Relaxed crystal structures

CdS (F-43m), no spin, relaxed in r2SCAN:
{"group": "F-43m", "cell": {"a": 5.878}, "sites": [["Cd", "4a", 0, 0, 0], ["S", "4c", 0.25, 0.25, 0.25]]}
